Relaxed structures from a DFT study of an adlayer of MeCp on Hf/N-terminated HfN(100)

They can include metastable forms and reference structures, such as a clean host or a free molecule. Learned potentials proposed many of the starting structures, and made any amorphous part.

A slab (C6H7Hf40N40), relaxed in rev-vdW-DF2 with the first 40 atoms held:
93
Lattice="10.1277 0 0 0 10.1277 0 0 0 27.5" pbc="T T F"
N 0.01 0 6
Hf 5.074 0 6
N 3.048 1.013 6
Hf 8.112 1.013 6
Hf 1.023 2.026 6
N 6.087 2.026 6
Hf 4.061 3.038 6
N 9.125 3.038 6
N 2.035 4.051 6
Hf 7.099 4.051 6
Hf 0.01 5.064 6
N 5.074 5.064 6
Hf 3.048 6.077 6
N 8.112 6.077 6
N 1.023 7.089 6
Hf 6.087 7.089 6
N 4.061 8.102 6
Hf 9.125 8.102 6
Hf 2.035 9.115 6
N 7.099 9.115 6
Hf 0.01 0 8.265
N 5.074 0 8.265
Hf 3.048 1.013 8.265
N 8.112 1.013 8.265
N 1.023 2.026 8.265
Hf 6.087 2.026 8.265
N 4.061 3.038 8.265
Hf 9.125 3.038 8.265
Hf 2.035 4.051 8.265
N 7.099 4.051 8.265
N 0.01 5.064 8.265
Hf 5.074 5.064 8.265
N 3.048 6.077 8.265
Hf 8.112 6.077 8.265
Hf 1.023 7.089 8.265
N 6.087 7.089 8.265
Hf 4.061 8.102 8.265
N 9.125 8.102 8.265
N 2.035 9.115 8.265
Hf 7.099 9.115 8.265
N 0.01 0.002 10.548
Hf 8.097 0.976 10.532
Hf 1.012 2.023 10.533
Hf 4.059 3.032 10.528
N 2.033 4.048 10.542
Hf 7.098 4.05 10.525
Hf 0.012 5.072 10.529
Hf 3.056 6.074 10.527
Hf 6.107 7.121 10.526
Hf 9.092 8.127 10.531
Hf 2.029 9.118 10.528
Hf 5.107 10.109 10.526
N 3.057 1.007 10.562
N 6.087 2.024 10.561
N 9.118 3.03 10.561
N 5.083 5.072 10.563
N 8.113 6.078 10.558
N 1.014 7.097 10.56
N 4.059 8.102 10.559
N 7.097 9.114 10.621
Hf 3.035 1.024 12.704
Hf 6.093 2.01 12.71
Hf 9.132 3.057 12.704
Hf 2.036 4.054 12.704
Hf 5.065 5.047 12.707
Hf 8.111 6.092 12.708
Hf 1.035 7.075 12.703
Hf 4.071 8.101 12.703
Hf 10.116 10.124 12.718
N 5.072 0.002 12.778
N 8.111 1.011 12.779
N 7.1 4.05 12.85
N 6.083 7.088 12.778
N 9.123 8.101 12.779
N 2.038 9.116 12.844
N 1.02 2.023 12.85
N 4.066 3.033 12.854
N 0.005 5.069 12.857
N 3.052 6.081 12.854
Hf 7.085 9.107 13.303
H 9.738 0.867 15.137
H 0.212 9.278 15.141
C 7.024 0.167 15.529
C 7.791 8.129 15.534
C 8.211 9.496 15.49
H 6.999 1.256 15.573
H 5.761 7.2 15.634
H 8.459 7.269 15.573
C 6.375 8.098 15.614
C 5.903 9.426 15.609
H 4.86 9.736 15.632
C 9.617 9.991 15.592
H 9.95 10.108 16.638

A slab (C6H7Hf40N40), relaxed in rev-vdW-DF2 with the first 40 atoms held:
93
Lattice="10.1277 0 0 0 10.1277 0 0 0 27.5" pbc="T T F"
N 0.01 0 6
Hf 5.074 0 6
N 3.048 1.013 6
Hf 8.112 1.013 6
Hf 1.023 2.026 6
N 6.087 2.026 6
Hf 4.061 3.038 6
N 9.125 3.038 6
N 2.035 4.051 6
Hf 7.099 4.051 6
Hf 0.01 5.064 6
N 5.074 5.064 6
Hf 3.048 6.077 6
N 8.112 6.077 6
N 1.023 7.089 6
Hf 6.087 7.089 6
N 4.061 8.102 6
Hf 9.125 8.102 6
Hf 2.035 9.115 6
N 7.099 9.115 6
Hf 0.01 0 8.265
N 5.074 0 8.265
Hf 3.048 1.013 8.265
N 8.112 1.013 8.265
N 1.023 2.026 8.265
Hf 6.087 2.026 8.265
N 4.061 3.038 8.265
Hf 9.125 3.038 8.265
Hf 2.035 4.051 8.265
N 7.099 4.051 8.265
N 0.01 5.064 8.265
Hf 5.074 5.064 8.265
N 3.048 6.077 8.265
Hf 8.112 6.077 8.265
Hf 1.023 7.089 8.265
N 6.087 7.089 8.265
Hf 4.061 8.102 8.265
N 9.125 8.102 8.265
N 2.035 9.115 8.265
Hf 7.099 9.115 8.265
Hf 5.076 0.007 10.53
Hf 8.109 1.015 10.535
Hf 1.027 2.024 10.533
Hf 4.063 3.038 10.483
Hf 7.094 4.052 10.533
Hf 0.013 5.064 10.534
Hf 3.048 6.072 10.535
Hf 6.086 7.087 10.535
Hf 9.125 8.103 10.534
Hf 2.036 9.117 10.535
N 0.011 0.003 10.56
N 3.051 1.014 10.575
N 6.085 2.028 10.577
N 9.126 3.039 10.566
N 2.038 4.048 10.569
N 5.072 5.061 10.569
N 8.111 6.073 10.56
N 1.026 7.088 10.559
N 4.061 8.103 10.563
N 7.096 9.118 10.558
N 4.063 3.026 12.645
Hf 9.127 3.039 12.718
Hf 8.107 6.08 12.716
Hf 1.022 7.083 12.716
Hf 4.062 8.102 12.714
Hf 7.103 9.121 12.713
Hf 0.016 10.126 12.716
Hf 3.057 1.042 12.764
N 1.014 2.026 12.833
Hf 6.061 2.044 12.777
Hf 2.062 4.041 12.753
N 7.11 4.055 12.831
Hf 5.06 5.04 12.757
N 3.048 6.082 12.841
N 5.075 10.121 12.812
N 8.108 1.017 12.86
N 0.014 5.064 12.857
N 6.084 7.089 12.861
N 9.126 8.103 12.856
N 2.039 9.12 12.862
C 4.613 4.006 15.33
C 3.102 2.279 15.444
C 5.341 2.778 15.401
C 3.231 3.696 15.356
C 4.403 1.711 15.513
H 2.42 4.423 15.477
H 5.045 5.006 15.465
H 2.17 1.74 15.623
H 6.411 2.693 15.611
H 5.686 10.089 15.567
H 3.949 9.718 15.65
C 4.721 0.314 15.963
H 4.778 0.274 17.064

A slab (C6H7Hf40N40), relaxed in rev-vdW-DF2 with the first 40 atoms held:
93
Lattice="10.1277 0 0 0 10.1277 0 0 0 27.5" pbc="T T F"
N 0.01 0 6
Hf 5.074 0 6
N 3.048 1.013 6
Hf 8.112 1.013 6
Hf 1.023 2.026 6
N 6.087 2.026 6
Hf 4.061 3.038 6
N 9.125 3.038 6
N 2.035 4.051 6
Hf 7.099 4.051 6
Hf 0.01 5.064 6
N 5.074 5.064 6
Hf 3.048 6.077 6
N 8.112 6.077 6
N 1.023 7.089 6
Hf 6.087 7.089 6
N 4.061 8.102 6
Hf 9.125 8.102 6
Hf 2.035 9.115 6
N 7.099 9.115 6
Hf 0.01 0 8.265
N 5.074 0 8.265
Hf 3.048 1.013 8.265
N 8.112 1.013 8.265
N 1.023 2.026 8.265
Hf 6.087 2.026 8.265
N 4.061 3.038 8.265
Hf 9.125 3.038 8.265
Hf 2.035 4.051 8.265
N 7.099 4.051 8.265
N 0.01 5.064 8.265
Hf 5.074 5.064 8.265
N 3.048 6.077 8.265
Hf 8.112 6.077 8.265
Hf 1.023 7.089 8.265
N 6.087 7.089 8.265
Hf 4.061 8.102 8.265
N 9.125 8.102 8.265
N 2.035 9.115 8.265
Hf 7.099 9.115 8.265
Hf 5.075 0.01 10.529
Hf 8.121 1.01 10.528
Hf 1.045 2.06 10.526
Hf 4.026 3.06 10.528
Hf 7.099 4.052 10.527
Hf 0.045 5.043 10.526
Hf 3.031 6.043 10.526
Hf 6.079 7.09 10.531
Hf 9.122 8.093 10.53
Hf 2.036 9.118 10.524
N 7.098 9.114 10.54
N 0.017 0.008 10.563
N 3.051 1.013 10.563
N 6.079 2.033 10.565
N 9.125 3.036 10.557
N 2.035 4.053 10.616
N 5.075 5.066 10.562
N 8.119 6.069 10.559
N 1.024 7.09 10.556
N 4.055 8.096 10.565
Hf 3.042 1.042 12.714
Hf 6.104 2.014 12.709
Hf 9.142 3.037 12.702
Hf 5.048 5.058 12.713
Hf 8.1 6.085 12.702
Hf 1.028 7.077 12.7
Hf 4.074 8.121 12.708
Hf 7.102 9.114 12.702
Hf 0.001 10.111 12.706
N 1.02 2.024 12.772
N 4.063 3.038 12.769
N 0.013 5.066 12.778
N 3.051 6.08 12.772
N 2.038 9.117 12.847
N 5.07 0.006 12.854
N 8.117 1.018 12.857
N 7.102 4.05 12.851
N 6.082 7.084 12.856
N 9.133 8.095 12.86
Hf 2.024 4.058 13.313
H 8.916 4.874 15.421
H 2.966 2.001 15.526
C 2.503 2.987 15.472
C 3.192 4.24 15.483
H 4.273 4.375 15.528
H 9.792 6.425 15.544
H 0.311 2.523 15.622
C 1.106 3.268 15.572
C 2.21 5.267 15.592
H 2.413 6.337 15.634
C 0.928 4.671 15.672
C 9.764 5.385 15.91
H 9.539 5.424 16.989

A slab (C6H7Hf40N40), relaxed in rev-vdW-DF2 with the first 40 atoms held:
93
Lattice="10.1277 0 0 0 10.1277 0 0 0 27.5" pbc="T T F"
N 0.01 0 6
Hf 5.074 0 6
N 3.048 1.013 6
Hf 8.112 1.013 6
Hf 1.023 2.026 6
N 6.087 2.026 6
Hf 4.061 3.038 6
N 9.125 3.038 6
N 2.035 4.051 6
Hf 7.099 4.051 6
Hf 0.01 5.064 6
N 5.074 5.064 6
Hf 3.048 6.077 6
N 8.112 6.077 6
N 1.023 7.089 6
Hf 6.087 7.089 6
N 4.061 8.102 6
Hf 9.125 8.102 6
Hf 2.035 9.115 6
N 7.099 9.115 6
Hf 0.01 0 8.265
N 5.074 0 8.265
Hf 3.048 1.013 8.265
N 8.112 1.013 8.265
N 1.023 2.026 8.265
Hf 6.087 2.026 8.265
N 4.061 3.038 8.265
Hf 9.125 3.038 8.265
Hf 2.035 4.051 8.265
N 7.099 4.051 8.265
N 0.01 5.064 8.265
Hf 5.074 5.064 8.265
N 3.048 6.077 8.265
Hf 8.112 6.077 8.265
Hf 1.023 7.089 8.265
N 6.087 7.089 8.265
Hf 4.061 8.102 8.265
N 9.125 8.102 8.265
N 2.035 9.115 8.265
Hf 7.099 9.115 8.265
N 0.009 0.001 10.54
Hf 5.074 0.001 10.527
Hf 8.113 1.021 10.531
Hf 1.033 2.025 10.529
Hf 4.082 3.073 10.529
Hf 7.066 4.069 10.527
Hf 0.013 5.064 10.524
Hf 3.082 6.055 10.526
Hf 6.066 7.054 10.526
Hf 9.116 8.105 10.53
Hf 2.033 9.107 10.528
N 3.056 1.02 10.566
N 6.088 2.024 10.562
N 9.119 3.045 10.565
N 2.035 4.048 10.563
N 5.075 5.065 10.616
N 8.113 6.076 10.556
N 1.031 7.082 10.563
N 4.059 8.102 10.557
N 7.092 9.108 10.559
Hf 3.037 0.995 12.709
Hf 6.081 2.051 12.713
Hf 9.144 3.026 12.708
Hf 2.065 4.058 12.714
Hf 8.1 6.071 12.7
Hf 1.006 7.099 12.706
Hf 4.059 8.086 12.702
Hf 7.108 9.127 12.702
Hf 0.009 10.126 12.702
N 4.06 3.037 12.769
N 7.103 4.049 12.773
N 0.011 5.062 12.846
N 3.046 6.08 12.771
N 6.088 7.087 12.778
N 8.107 1.018 12.857
N 1.029 2.03 12.854
N 9.117 8.094 12.86
N 2.04 9.11 12.857
N 5.072 10.126 12.851
Hf 5.08 5.077 13.313
H 5.89 8.319 15.427
H 5.388 2.833 15.532
C 5.256 3.914 15.486
H 3.017 4.144 15.525
C 4.003 4.606 15.471
H 7.443 7.443 15.536
H 7.353 4.691 15.639
C 6.284 4.895 15.595
C 4.286 6.002 15.57
H 3.543 6.798 15.617
C 5.689 6.178 15.671
C 6.404 7.469 15.909
H 6.452 7.691 16.988

A slab (C6H7Hf40N40), relaxed in rev-vdW-DF2 with the first 40 atoms held:
93
Lattice="10.1277 0 0 0 10.1277 0 0 0 27.5" pbc="T T F"
N 0.01 0 6
Hf 5.074 0 6
N 3.048 1.013 6
Hf 8.112 1.013 6
Hf 1.023 2.026 6
N 6.087 2.026 6
Hf 4.061 3.038 6
N 9.125 3.038 6
N 2.035 4.051 6
Hf 7.099 4.051 6
Hf 0.01 5.064 6
N 5.074 5.064 6
Hf 3.048 6.077 6
N 8.112 6.077 6
N 1.023 7.089 6
Hf 6.087 7.089 6
N 4.061 8.102 6
Hf 9.125 8.102 6
Hf 2.035 9.115 6
N 7.099 9.115 6
Hf 0.01 0 8.265
N 5.074 0 8.265
Hf 3.048 1.013 8.265
N 8.112 1.013 8.265
N 1.023 2.026 8.265
Hf 6.087 2.026 8.265
N 4.061 3.038 8.265
Hf 9.125 3.038 8.265
Hf 2.035 4.051 8.265
N 7.099 4.051 8.265
N 0.01 5.064 8.265
Hf 5.074 5.064 8.265
N 3.048 6.077 8.265
Hf 8.112 6.077 8.265
Hf 1.023 7.089 8.265
N 6.087 7.089 8.265
Hf 4.061 8.102 8.265
N 9.125 8.102 8.265
N 2.035 9.115 8.265
Hf 7.099 9.115 8.265
Hf 5.075 0 10.534
Hf 8.115 1.016 10.535
Hf 1.024 2.031 10.533
Hf 4.059 3.039 10.535
Hf 7.107 4.049 10.531
Hf 0.011 5.063 10.483
Hf 3.043 6.077 10.535
Hf 6.089 7.089 10.534
Hf 9.124 8.098 10.533
Hf 2.036 9.112 10.534
N 0.011 0 10.567
N 3.045 1.014 10.56
N 6.09 2.029 10.558
N 9.127 3.04 10.577
N 2.033 4.053 10.569
N 5.075 5.064 10.564
N 8.114 6.074 10.574
N 1.02 7.087 10.57
N 4.06 8.099 10.559
N 7.103 9.114 10.56
N 10.126 5.063 12.645
Hf 3.052 1.019 12.716
Hf 6.093 2.022 12.713
Hf 5.075 5.064 12.714
Hf 4.056 8.104 12.716
Hf 7.098 9.109 12.716
Hf 0.011 10.126 12.718
N 1.027 2.016 12.832
Hf 9.144 3.065 12.774
Hf 2.012 4.066 12.759
N 7.093 4.05 12.815
N 3.056 6.078 12.839
Hf 8.142 6.069 12.762
Hf 1.013 7.062 12.756
N 9.126 8.112 12.832
N 5.075 0 12.856
N 8.117 1.017 12.859
N 4.061 3.041 12.861
N 6.092 7.087 12.861
N 2.036 9.111 12.858
C 1.007 4.528 15.326
C 0.71 5.915 15.347
C 9.9 3.814 15.407
C 9.423 6.057 15.444
H 2.002 4.088 15.464
C 8.842 4.763 15.519
H 1.445 6.719 15.469
H 9.807 2.745 15.618
H 7.06 3.521 15.552
H 8.892 6.996 15.617
H 6.736 5.263 15.691
C 7.442 4.464 15.973
H 7.41 4.376 17.072

A slab (C12H14Hf40N40), relaxed in rev-vdW-DF2 with the first 40 atoms held:
106
Lattice="10.1277 0 0 0 10.1277 0 0 0 27.5" pbc="T T F"
N 0.01 0 6
Hf 5.074 0 6
N 3.048 1.013 6
Hf 8.112 1.013 6
Hf 1.023 2.026 6
N 6.087 2.026 6
Hf 4.061 3.038 6
N 9.125 3.038 6
N 2.035 4.051 6
Hf 7.099 4.051 6
Hf 0.01 5.064 6
N 5.074 5.064 6
Hf 3.048 6.077 6
N 8.112 6.077 6
N 1.023 7.089 6
Hf 6.087 7.089 6
N 4.061 8.102 6
Hf 9.125 8.102 6
Hf 2.035 9.115 6
N 7.099 9.115 6
Hf 0.01 0 8.265
N 5.074 0 8.265
Hf 3.048 1.013 8.265
N 8.112 1.013 8.265
N 1.023 2.026 8.265
Hf 6.087 2.026 8.265
N 4.061 3.038 8.265
Hf 9.125 3.038 8.265
Hf 2.035 4.051 8.265
N 7.099 4.051 8.265
N 0.01 5.064 8.265
Hf 5.074 5.064 8.265
N 3.048 6.077 8.265
Hf 8.112 6.077 8.265
Hf 1.023 7.089 8.265
N 6.087 7.089 8.265
Hf 4.061 8.102 8.265
N 9.125 8.102 8.265
N 2.035 9.115 8.265
Hf 7.099 9.115 8.265
Hf 8.105 0.978 10.526
Hf 1.032 2.054 10.521
Hf 4.027 3.053 10.518
Hf 7.098 4.05 10.528
Hf 0.042 5.05 10.519
Hf 3.034 6.044 10.518
Hf 6.099 7.12 10.517
Hf 9.095 8.119 10.524
Hf 2.028 9.116 10.529
Hf 5.107 10.117 10.519
N 0.016 0.01 10.556
N 3.058 1.008 10.567
N 6.08 2.028 10.567
N 9.118 3.029 10.57
N 2.035 4.049 10.614
N 5.079 5.075 10.564
N 8.121 6.072 10.569
N 1.011 7.094 10.567
N 4.055 8.094 10.57
N 7.098 9.114 10.624
Hf 3.025 1.033 12.696
Hf 6.109 2.008 12.7
Hf 9.157 3.065 12.705
Hf 5.054 5.046 12.694
Hf 8.089 6.1 12.703
Hf 1.042 7.053 12.701
Hf 4.077 8.122 12.698
Hf 10.109 10.101 12.711
N 5.068 0.01 12.779
N 8.117 1.013 12.773
N 1.018 2.023 12.76
N 4.06 3.035 12.776
N 0.006 5.071 12.761
N 3.055 6.077 12.77
N 6.077 7.088 12.775
N 9.126 8.093 12.774
N 7.097 4.051 12.87
N 2.036 9.114 12.862
Hf 2.039 4.047 13.312
Hf 7.088 9.109 13.3
H 9.758 0.836 15.086
H 0.231 9.248 15.172
H 4.707 2.104 15.352
C 7.046 0.171 15.532
H 9.952 3.479 15.518
C 0.882 3.742 15.455
C 1.418 5.071 15.481
H 0.836 5.992 15.522
C 7.79 8.123 15.525
C 8.225 9.487 15.479
H 7.04 1.259 15.578
H 1.92 1.751 15.615
C 1.986 2.838 15.562
H 5.341 3.749 15.629
C 2.831 4.96 15.609
H 5.751 7.218 15.639
H 8.447 7.253 15.564
C 6.374 8.109 15.618
C 5.917 9.442 15.622
C 9.632 9.977 15.584
C 3.183 3.592 15.68
H 3.53 5.795 15.654
H 4.876 9.758 15.651
C 4.549 3.039 15.92
H 9.946 0.02 16.63
H 4.694 2.799 16.987

A slab (C12H14Hf40N40), relaxed in rev-vdW-DF2 with the first 40 atoms held:
106
Lattice="10.1277 0 0 0 10.1277 0 0 0 27.5" pbc="T T F"
N 0.01 0 6
Hf 5.074 0 6
N 3.048 1.013 6
Hf 8.112 1.013 6
Hf 1.023 2.026 6
N 6.087 2.026 6
Hf 4.061 3.038 6
N 9.125 3.038 6
N 2.035 4.051 6
Hf 7.099 4.051 6
Hf 0.01 5.064 6
N 5.074 5.064 6
Hf 3.048 6.077 6
N 8.112 6.077 6
N 1.023 7.089 6
Hf 6.087 7.089 6
N 4.061 8.102 6
Hf 9.125 8.102 6
Hf 2.035 9.115 6
N 7.099 9.115 6
Hf 0.01 0 8.265
N 5.074 0 8.265
Hf 3.048 1.013 8.265
N 8.112 1.013 8.265
N 1.023 2.026 8.265
Hf 6.087 2.026 8.265
N 4.061 3.038 8.265
Hf 9.125 3.038 8.265
Hf 2.035 4.051 8.265
N 7.099 4.051 8.265
N 0.01 5.064 8.265
Hf 5.074 5.064 8.265
N 3.048 6.077 8.265
Hf 8.112 6.077 8.265
Hf 1.023 7.089 8.265
N 6.087 7.089 8.265
Hf 4.061 8.102 8.265
N 9.125 8.102 8.265
N 2.035 9.115 8.265
Hf 7.099 9.115 8.265
Hf 8.113 1.005 10.538
Hf 1.028 2.024 10.486
Hf 4.058 3.046 10.535
Hf 7.101 4.056 10.538
Hf 0.011 5.056 10.53
Hf 3.058 6.074 10.534
Hf 6.081 7.094 10.494
Hf 9.117 8.11 10.536
Hf 2.048 9.121 10.533
Hf 5.065 10.122 10.536
N 0.013 0 10.577
N 3.051 1.017 10.584
N 6.085 2.025 10.581
N 9.126 3.033 10.571
N 2.038 4.051 10.578
N 5.075 5.066 10.586
N 8.111 6.08 10.561
N 1.024 7.09 10.567
N 4.06 8.102 10.574
N 7.093 9.115 10.587
N 1.018 2.018 12.65
Hf 6.091 2.031 12.725
Hf 9.151 3.028 12.745
Hf 8.116 6.068 12.723
Hf 1.024 7.095 12.707
N 6.089 7.091 12.666
Hf 0.011 0.028 12.756
N 5.067 0.024 12.817
Hf 3.017 1.025 12.789
N 8.101 1.005 12.845
N 4.078 3.049 12.829
Hf 2.025 4.026 12.77
N 0.011 5.071 12.828
Hf 5.086 5.102 12.785
N 3.033 6.064 12.813
Hf 4.078 8.103 12.787
N 2.039 9.108 12.831
Hf 7.091 9.082 12.783
N 7.107 4.051 12.858
N 9.131 8.104 12.857
H 8.86 6.299 15.163
C 1.894 2.942 15.323
C 2.291 1.564 15.362
C 0.48 2.988 15.399
C 5.436 6.096 15.424
C 4.474 7.16 15.368
C 5.177 8.381 15.396
C 1.111 0.768 15.496
C 0 1.652 15.484
H 2.572 3.792 15.459
H 10.012 3.896 15.5
C 6.724 6.679 15.52
H 3.395 7.037 15.462
C 6.577 8.089 15.457
H 1.869 8.865 15.461
H 4.735 9.373 15.472
H 3.299 1.22 15.619
H 7.875 4.852 15.579
H 9.091 1.356 15.655
H 5.209 5.048 15.654
H 7.368 8.814 15.677
H 0.107 8.976 15.714
C 8.001 5.929 15.768
C 1.075 9.457 15.939
H 8.341 6.041 16.812
H 1.221 9.389 17.031

A slab (C12H14Hf40N40), relaxed in rev-vdW-DF2 with the first 40 atoms held:
106
Lattice="10.1277 0 0 0 10.1277 0 0 0 27.5" pbc="T T F"
N 0.01 0 6
Hf 5.074 0 6
N 3.048 1.013 6
Hf 8.112 1.013 6
Hf 1.023 2.026 6
N 6.087 2.026 6
Hf 4.061 3.038 6
N 9.125 3.038 6
N 2.035 4.051 6
Hf 7.099 4.051 6
Hf 0.01 5.064 6
N 5.074 5.064 6
Hf 3.048 6.077 6
N 8.112 6.077 6
N 1.023 7.089 6
Hf 6.087 7.089 6
N 4.061 8.102 6
Hf 9.125 8.102 6
Hf 2.035 9.115 6
N 7.099 9.115 6
Hf 0.01 0 8.265
N 5.074 0 8.265
Hf 3.048 1.013 8.265
N 8.112 1.013 8.265
N 1.023 2.026 8.265
Hf 6.087 2.026 8.265
N 4.061 3.038 8.265
Hf 9.125 3.038 8.265
Hf 2.035 4.051 8.265
N 7.099 4.051 8.265
N 0.01 5.064 8.265
Hf 5.074 5.064 8.265
N 3.048 6.077 8.265
Hf 8.112 6.077 8.265
Hf 1.023 7.089 8.265
N 6.087 7.089 8.265
Hf 4.061 8.102 8.265
N 9.125 8.102 8.265
N 2.035 9.115 8.265
Hf 7.099 9.115 8.265
Hf 8.105 0.977 10.526
Hf 1.038 2.053 10.531
Hf 4.025 3.046 10.523
Hf 7.098 4.05 10.528
Hf 0.038 5.05 10.517
Hf 3.036 6.045 10.515
Hf 6.1 7.119 10.515
Hf 9.092 8.121 10.522
Hf 2.03 9.127 10.533
Hf 5.102 10.118 10.523
N 0.015 0.013 10.553
N 3.06 1.008 10.555
N 6.078 2.028 10.57
N 9.121 3.028 10.567
N 2.034 4.053 10.623
N 5.077 5.071 10.567
N 8.121 6.072 10.565
N 1.013 7.096 10.564
N 4.055 8.094 10.567
N 7.095 9.114 10.622
Hf 3.023 1.041 12.711
Hf 6.113 2.005 12.702
Hf 9.145 3.061 12.702
Hf 5.056 5.04 12.7
Hf 8.091 6.094 12.699
Hf 1.037 7.072 12.689
Hf 4.076 8.119 12.693
Hf 10.107 10.107 12.708
N 5.073 0.005 12.774
N 8.114 1.008 12.779
N 1.018 2.032 12.779
N 4.06 3.034 12.771
N 0.006 5.073 12.775
N 3.056 6.082 12.766
N 6.076 7.085 12.767
N 9.125 8.094 12.772
N 7.098 4.049 12.871
N 2.036 9.113 12.861
Hf 2.034 4.078 13.29
Hf 7.086 9.098 13.294
H 9.715 0.813 15.048
H 3.9 1.466 15.118
H 2.186 0.862 15.156
H 0.203 9.238 15.216
C 6.993 0.108 15.537
C 2.427 2.994 15.488
C 1.071 3.454 15.539
C 3.259 4.159 15.517
H 8.494 7.239 15.547
C 7.807 8.085 15.52
C 8.198 9.461 15.485
H 6.946 1.196 15.602
C 2.905 1.583 15.595
H 0.187 2.823 15.609
H 4.35 4.148 15.55
C 1.086 4.873 15.611
C 2.427 5.303 15.603
H 0.206 5.512 15.639
H 2.766 6.338 15.609
H 5.8 7.11 15.621
C 6.395 8.021 15.61
C 5.893 9.338 15.615
C 9.595 9.977 15.59
H 4.842 9.614 15.653
H 9.895 0.072 16.631
H 3.046 1.258 16.643

A slab (C12H14Hf40N40), relaxed in rev-vdW-DF2 with the first 40 atoms held:
106
Lattice="10.1277 0 0 0 10.1277 0 0 0 27.5" pbc="T T F"
N 0.01 0 6
Hf 5.074 0 6
N 3.048 1.013 6
Hf 8.112 1.013 6
Hf 1.023 2.026 6
N 6.087 2.026 6
Hf 4.061 3.038 6
N 9.125 3.038 6
N 2.035 4.051 6
Hf 7.099 4.051 6
Hf 0.01 5.064 6
N 5.074 5.064 6
Hf 3.048 6.077 6
N 8.112 6.077 6
N 1.023 7.089 6
Hf 6.087 7.089 6
N 4.061 8.102 6
Hf 9.125 8.102 6
Hf 2.035 9.115 6
N 7.099 9.115 6
Hf 0.01 0 8.265
N 5.074 0 8.265
Hf 3.048 1.013 8.265
N 8.112 1.013 8.265
N 1.023 2.026 8.265
Hf 6.087 2.026 8.265
N 4.061 3.038 8.265
Hf 9.125 3.038 8.265
Hf 2.035 4.051 8.265
N 7.099 4.051 8.265
N 0.01 5.064 8.265
Hf 5.074 5.064 8.265
N 3.048 6.077 8.265
Hf 8.112 6.077 8.265
Hf 1.023 7.089 8.265
N 6.087 7.089 8.265
Hf 4.061 8.102 8.265
N 9.125 8.102 8.265
N 2.035 9.115 8.265
Hf 7.099 9.115 8.265
Hf 5.081 0.003 10.537
Hf 8.109 1.006 10.534
Hf 1.025 2.02 10.538
Hf 4.059 3.042 10.488
Hf 7.091 4.059 10.533
Hf 0.017 5.067 10.537
Hf 3.045 6.07 10.534
Hf 6.089 7.084 10.538
Hf 9.123 8.106 10.488
Hf 2.028 9.123 10.532
N 0.008 0.002 10.582
N 3.05 1.013 10.575
N 6.088 2.029 10.578
N 9.122 3.038 10.575
N 2.036 4.049 10.577
N 5.072 5.065 10.582
N 8.114 6.077 10.576
N 1.024 7.092 10.578
N 4.059 8.102 10.575
N 7.1 9.113 10.576
N 4.069 3.035 12.651
Hf 9.123 3.042 12.718
Hf 4.059 8.106 12.718
N 9.134 8.1 12.65
Hf 3.053 1.041 12.752
N 8.105 1.029 12.835
N 1.011 2.02 12.844
Hf 6.055 2.027 12.758
Hf 2.06 4.044 12.767
N 7.106 4.055 12.822
Hf 5.064 5.037 12.788
N 0.013 5.054 12.843
N 3.041 6.093 12.835
Hf 8.117 6.105 12.753
Hf 0.992 7.091 12.758
N 6.075 7.084 12.844
N 2.042 9.119 12.821
Hf 7.123 9.108 12.766
Hf 0 10.101 12.786
N 5.077 10.118 12.844
C 3.154 3.835 15.333
C 8.205 8.86 15.333
C 3.173 2.42 15.398
C 4.511 4.296 15.373
C 8.26 7.445 15.391
C 9.548 9.355 15.38
H 2.295 1.778 15.504
C 4.532 2.003 15.479
C 5.362 3.155 15.499
H 7.356 4.011 15.476
H 2.272 4.472 15.469
H 7.397 6.782 15.499
C 9.628 7.063 15.475
C 0.301 8.236 15.504
H 2.278 9.133 15.475
H 7.306 9.472 15.472
H 9.822 0.259 15.625
H 4.873 0.98 15.647
H 4.811 5.32 15.622
H 9.995 6.049 15.641
H 7.329 2.244 15.704
H 2.284 7.368 15.716
C 6.8 3.183 15.943
C 1.737 8.298 15.948
H 6.86 3.316 17.037
H 1.793 8.44 17.041
